Relaxed structures: amorphous Fe81B14Ta5

A learned potential made each cell by melting and quenching, and DFT then relaxed it at 0 K.

A cell of the glass, with its volume free (B15Fe84Ta5), relaxed in r2SCAN:
104
Lattice="10.5588 0 0 0 10.5588 0 0 0 10.5588" pbc="T T T"
Fe 9.901 2.165 0.185
Fe 3.998 4.12 0.338
Ta 2.112 8.795 0.25
Fe 6.587 4.335 0.353
Fe 9.066 4.967 0.363
Fe 0.444 6.705 0.392
Fe 1.105 4.393 0.727
Fe 8.748 7.519 0.9
Fe 8.62 10.124 0.926
Fe 5.514 10.439 0.987
Fe 3.039 0.57 1.245
Fe 5.027 6.087 1.187
Fe 0.519 0.285 1.253
Fe 5.393 2.348 1.404
Fe 8.001 2.807 1.542
B 3.336 7.252 1.48
B 0.849 2.419 1.639
B 9.968 3.525 1.691
Fe 6.497 8.273 1.762
Fe 2.893 2.859 1.87
Fe 0.03 8.612 2.037
Fe 3.963 9.152 2.184
Fe 2.681 5.413 2.327
Fe 7.295 5.904 2.304
B 1.923 9.777 2.521
Fe 10.248 6.166 2.652
Ta 7.29 0.648 2.825
Fe 9.824 1.685 2.929
Fe 4.997 4.359 2.867
B 9.479 10.193 2.892
Fe 0.79 3.889 3.168
Fe 8.833 4.245 3.248
Fe 1.961 7.724 3.183
Fe 1.689 1.34 3.337
Fe 4.461 1.286 3.318
Fe 4.458 7.134 3.317
Fe 8.419 8.344 3.271
Fe 6.724 2.986 3.61
Fe 2.906 3.503 4.107
B 8.52 6.358 4.091
Ta 5.699 9.402 4.248
Fe 0.581 9.907 4.284
Fe 3.096 9.658 4.449
Fe 6.54 7.048 4.47
Fe 10.293 7.646 4.709
Fe 8.646 2.402 4.919
Fe 1.728 5.692 4.869
B 3.194 7.279 4.853
Fe 8.657 10.123 4.922
Fe 9.939 5.217 5.034
Fe 4.37 5.466 5.037
Fe 4.973 2.955 5.144
Fe 7.3 4.829 5.208
B 4.496 0.752 5.304
Fe 0.547 3.097 5.346
Fe 6.476 0.916 5.501
Fe 2.61 1.386 5.478
Fe 0.222 0.934 6.196
Fe 4.739 7.757 6.171
Fe 1.994 8.095 6.229
B 1.844 10.15 6.215
B 6.129 6.153 6.314
Fe 8.263 6.99 6.294
Fe 2.749 3.629 6.429
B 0.924 4.627 6.737
B 9.477 2.565 6.764
Fe 6.998 2.908 6.755
Fe 0.201 6.521 6.841
Fe 7.044 9.366 6.808
Fe 3.996 10.027 6.797
Fe 8.513 0.856 6.955
Fe 5.025 4.547 7.103
Ta 9.995 9.1 7.074
Fe 9.344 4.528 7.17
Fe 4.531 1.995 7.264
Fe 2.727 5.901 7.379
Fe 2.39 1.288 7.93
Fe 0.578 2.829 7.955
Fe 6.265 7.282 8.054
B 5.344 9.071 8.088
Fe 6.224 0.667 8.235
Fe 7.218 5.102 8.176
Fe 1.76 9.615 8.248
B 8.146 8.354 8.335
Fe 3.562 7.896 8.387
Fe 3.078 3.822 8.747
Fe 1.144 7.437 8.724
Ta 8.405 2.774 8.915
Fe 0.675 5.026 8.926
Fe 9.21 6.656 8.869
Fe 0.114 0.644 9.012
Fe 5.734 3.175 9.037
Fe 8.434 10.463 9.031
Fe 4.91 5.666 9.246
Fe 4.086 10.115 9.363
Fe 6.741 9.115 9.773
B 2.171 0.4 9.866
Fe 10.065 8.886 9.897
Fe 4.092 1.772 9.958
Fe 1.682 2.333 10.234
Fe 2.742 6.148 10.234
Fe 6.993 6.612 10.269
Fe 7.029 1.338 10.484
Fe 4.744 8.029 10.51

A cell of the glass, with its volume free (B13Fe79Ta5), relaxed in r2SCAN:
97
Lattice="10.3421 0 0 0 10.3421 0 0 0 10.3421" pbc="T T T"
Fe 3.827 0.769 0.396
Fe 1.709 2.027 0.436
Fe 8.631 9.726 0.398
Fe 5.92 9.678 0.468
Fe 5.74 2.432 0.585
Fe 9.398 5.434 0.807
Fe 6.985 7.28 0.755
B 8.06 2.684 0.858
Fe 4.492 7.218 0.887
Fe 1.456 4.28 0.991
Fe 9.687 1.427 1.103
Fe 2.082 7.816 1.063
Fe 1.215 10.085 1.162
B 2.676 5.949 1.377
Fe 4.362 4.864 1.464
B 9.516 3.506 1.629
Fe 9.932 8.165 1.589
Ta 7.147 4.585 1.714
Fe 7.359 0.875 1.847
Fe 3.66 9.208 2
Fe 3.705 2.685 2.2
B 5.619 8.431 2.169
Fe 0.837 6.376 2.369
Fe 7.656 8.82 2.71
Fe 0.822 2.362 2.803
Fe 2.642 0.732 2.921
Fe 8.672 6.482 2.916
Fe 9.788 0.032 3.05
Fe 5.297 0.258 2.958
Fe 6.119 6.566 2.973
Fe 8.424 2.578 3.178
Fe 2.279 4.647 3.201
Fe 9.951 4.502 3.365
Fe 1.45 8.7 3.388
Fe 6.022 2.45 3.465
Ta 3.535 6.993 3.453
Fe 4.761 4.56 3.776
B 4.213 1.558 4.297
Fe 5.831 8.625 4.285
Fe 7.763 0.342 4.427
Fe 7.166 4.683 4.359
B 7.468 7.204 4.445
Fe 9.597 8.201 4.381
Fe 2.463 2.784 4.629
Fe 0.874 6.255 4.697
Fe 1.351 0.332 4.823
Fe 9.822 1.881 4.976
B 8.947 3.737 5.079
Ta 3.639 9.473 5.085
Fe 3.064 5.317 5.44
Fe 5.768 6.356 5.521
Fe 7.345 2.618 5.603
Fe 4.948 3.316 5.728
Fe 5.761 0.698 5.765
Fe 0.592 4.052 5.815
Ta 8.848 5.932 5.916
Fe 1.598 8.05 5.885
Fe 7.814 8.642 6.018
Fe 10.05 9.836 6.187
Fe 3.382 1.3 6.253
Fe 5.592 8.557 6.739
Fe 0.929 1.808 6.845
Fe 8.329 0.905 6.886
Fe 2.772 3.476 6.989
Fe 6.796 4.616 7.162
Fe 3.574 7.45 7.174
Fe 1.453 5.84 7.26
Fe 9.134 3.189 7.352
Fe 4.273 5.037 7.493
Fe 10.111 7.615 7.465
Fe 1.863 9.808 7.483
B 5.52 6.578 7.567
B 7.203 2.445 7.747
Fe 4.206 10.173 7.977
Fe 5.127 2.453 8.148
Fe 7.41 7.066 8.062
B 1.787 7.691 8.213
Fe 8.798 9.41 8.293
Fe 6.56 10.241 8.261
Fe 2.672 1.708 8.547
Fe 9.419 5.328 8.45
Fe 1.265 3.838 8.712
Fe 0.043 0.995 9.021
Fe 5.293 8.004 9.087
Fe 7.533 3.742 9.382
Fe 7.897 1.417 9.519
Fe 3.096 6.048 9.501
B 7.263 8.66 9.509
Fe 0.57 8.918 9.484
B 1.961 0.183 9.597
Ta 5.593 5.241 9.595
Fe 3.085 8.745 9.583
Fe 8.999 7.45 9.783
Fe 9.788 3.27 9.927
Fe 3.579 3.475 9.92
B 7.828 5.723 9.868
Fe 0.856 6.463 9.853

A cell of the glass, with its volume free (B15Fe83Ta5), relaxed in r2SCAN:
103
Lattice="10.5063 0 0 0 10.5063 0 0 0 10.5063" pbc="T T T"
Fe 5.068 4.704 0.166
Fe 1.763 2.618 0.322
B 3.042 4.437 0.515
Fe 1.029 5.144 0.647
Fe 7.139 8.373 0.673
Fe 9.417 9.377 0.658
Fe 1.15 7.584 0.767
Fe 1.349 10.239 0.858
Fe 9.408 3.706 0.952
Fe 4.092 2.66 1.132
Fe 4.756 8.685 1.255
Fe 3.532 6.407 1.469
Fe 5.798 0.348 1.653
Fe 8.474 1.392 1.69
Fe 3.356 0.416 1.844
Ta 6.604 3.176 1.77
Fe 6.228 6.366 1.765
B 10.201 0.242 2.038
B 10.328 6.59 2.004
Fe 8.525 5.598 2.197
Fe 0.332 2.207 2.287
Fe 2.631 8.702 2.276
B 2.409 2.104 2.413
Fe 8.083 9.635 2.538
Fe 2.569 4.181 2.552
B 6.185 8.701 2.671
Fe 4.978 4.739 2.917
Fe 0.073 8.795 2.856
Fe 1.655 6.629 3.113
Fe 0.097 4.601 3.185
Fe 8.557 3.263 3.323
Fe 4.339 2.059 3.417
Fe 1.49 0.309 3.494
B 6.973 4.923 3.482
Fe 6.87 1.163 3.648
Fe 4.663 7.496 3.669
Fe 4.409 9.968 3.734
B 3.398 5.689 3.771
Fe 7.34 7.207 3.773
Fe 9.427 0.577 3.94
Fe 9.932 6.839 4.185
B 10.218 2.719 4.289
B 8.888 8.92 4.298
Fe 1.769 2.691 4.35
Fe 2.268 8.65 4.629
Fe 6.366 3.202 4.716
Fe 6.701 9.46 4.665
Fe 3.976 3.952 4.921
Fe 1.772 4.981 5.052
Fe 8.395 5.062 5.065
Fe 5.982 5.354 5.427
Fe 0.157 9.316 5.395
Fe 8.447 2.309 5.544
Fe 4.978 1.175 5.564
Fe 3.391 6.826 5.595
B 6.94 0.848 5.728
Fe 0.229 1.452 5.805
Fe 8.341 7.741 5.91
Fe 4.261 9.167 6.021
Ta 2.451 0.371 6.065
Fe 10.39 3.82 6.245
Fe 0.894 6.957 6.165
Fe 5.951 7.487 6.216
Fe 8.648 10.296 6.218
Fe 2.727 2.848 6.578
B 7.446 6.035 6.856
Fe 5.33 3.231 6.989
Fe 3.807 5.106 7.101
Fe 6.322 9.678 7.103
Fe 9.558 5.917 7.23
Fe 7.739 3.946 7.35
B 2.501 6.627 7.526
Fe 2.003 8.681 7.477
Fe 0.194 0.006 7.633
Fe 9.853 8.227 7.608
Fe 6.87 1.456 7.736
Fe 4.479 1 7.839
Fe 9.198 1.93 7.805
Fe 1.498 4.739 7.87
Fe 4.319 7.659 7.987
Fe 1.014 2.379 8.129
Fe 5.86 5.5 8.185
B 3.739 9.671 8.232
Fe 7.216 7.644 8.432
B 8.055 5.705 8.531
Fe 8.467 9.782 8.701
Fe 2.108 0.444 8.917
B 6.162 3.641 8.941
Fe 0.928 6.763 8.897
Ta 3.595 3.215 9.026
Fe 9.852 4.218 9.056
Fe 5.618 9.455 9.395
Fe 3.135 5.928 9.516
Fe 0.487 9.079 9.481
Fe 7.942 2.69 9.764
Fe 5.721 1.928 9.933
Fe 3.017 8.597 10.036
Fe 5.341 7.03 10.06
Fe 3.958 0.497 10.17
Ta 10.132 1.244 10.155
Fe 7.369 4.959 10.284
Ta 9.246 6.873 10.261
Fe 7.401 0.309 10.46

A cell of the glass, with its volume free (B13Fe79Ta5), relaxed in r2SCAN:
97
Lattice="10.3297 0 0 0 10.3297 0 0 0 10.3297" pbc="T T T"
Fe 10.171 2.493 0.084
Ta 9.956 7.949 0.179
Fe 7.718 6.636 0.364
Fe 2.455 2.627 0.457
Fe 5.6 5.434 0.507
Fe 7.305 8.99 0.515
Fe 8.896 4.501 0.637
Fe 3.077 8.828 0.711
Fe 9.305 0.082 0.896
Fe 6.765 3.22 0.861
Fe 3.083 4.831 1.353
B 5.623 1.18 1.641
Fe 1.786 6.87 1.771
B 6.314 7.295 1.752
Fe 3.431 0.672 1.897
Fe 0.666 3.895 1.892
Fe 4.205 6.97 1.909
Fe 0.981 1.409 2.01
Fe 4.597 3.031 1.968
Fe 1.087 9.28 2.064
Fe 8.915 2.19 2.162
Fe 9.795 6.237 2.195
Fe 5.407 9.254 2.187
Fe 7.492 5.652 2.536
Fe 8.296 8.193 2.513
Fe 7.311 0.348 2.707
Fe 5.361 5.029 2.938
Fe 2.659 3.031 3.225
Fe 6.668 2.793 3.278
Fe 9.784 0.107 3.375
Fe 9.085 4.163 3.457
Fe 4.767 1.137 3.675
Fe 1.18 5.269 3.719
Ta 3.24 8.675 3.709
Fe 5.919 7.516 3.836
Fe 2.154 0.703 4.079
Fe 3.555 5.925 4.148
Fe 0.162 7.689 4.106
Fe 0.365 2.539 4.208
B 1.072 9.412 4.272
Fe 8.283 6.508 4.591
Fe 8.222 9.162 4.692
Fe 8.379 1.586 4.808
Fe 4.729 3.707 4.814
Fe 5.928 9.735 4.86
B 3.533 2.045 5.083
Fe 7.511 4.007 5.235
Fe 5.937 5.815 5.45
Fe 2.238 3.908 5.51
Fe 6.052 1.832 5.599
Fe 1.837 6.532 5.732
Fe 10.165 0.122 5.793
Ta 10.121 4.918 5.907
Fe 3.934 0.155 5.97
Fe 4.288 7.728 5.975
Fe 1.9 1.501 6.269
Fe 6.904 7.874 6.302
Fe 9.461 7.874 6.325
Ta 1.822 9.01 6.505
Fe 10.065 2.411 6.601
Fe 3.91 5.37 6.703
B 5.486 9.294 6.826
Fe 7.92 10.181 7.033
Fe 3.757 2.793 7.062
Fe 5.909 3.992 7.128
Fe 8.01 5.71 7.058
Fe 7.8 2.615 7.443
B 2.733 7.01 7.566
B 0.833 0.672 7.767
Fe 1.905 4.907 7.813
Ta 5.496 1.061 7.934
Fe 0.332 6.67 7.995
Fe 5.676 6.469 8.122
Fe 4.024 8.731 8.234
Fe 10.183 9.276 8.252
Fe 2.939 0.58 8.403
Fe 1.45 2.656 8.529
Fe 9.693 4.086 8.453
Fe 8.224 7.64 8.504
Fe 9.325 1.213 8.641
Fe 6.468 9.12 8.61
B 6.415 2.898 9.101
Fe 4.475 4.109 9.098
Fe 7.261 4.81 9.083
Fe 1.825 8.141 9.187
B 9.16 5.93 9.291
B 8.439 9.68 9.259
B 8.19 2.941 9.547
Fe 3.353 6.346 9.58
B 2.509 4.341 9.674
Fe 1.075 0.276 9.986
Fe 7.283 1.041 10.041
Fe 4.73 2.02 10.163
Fe 0.793 5.354 10.178
B 3.091 0.621 10.325
Fe 5.305 7.775 10.264
Fe 5.007 10.117 10.283
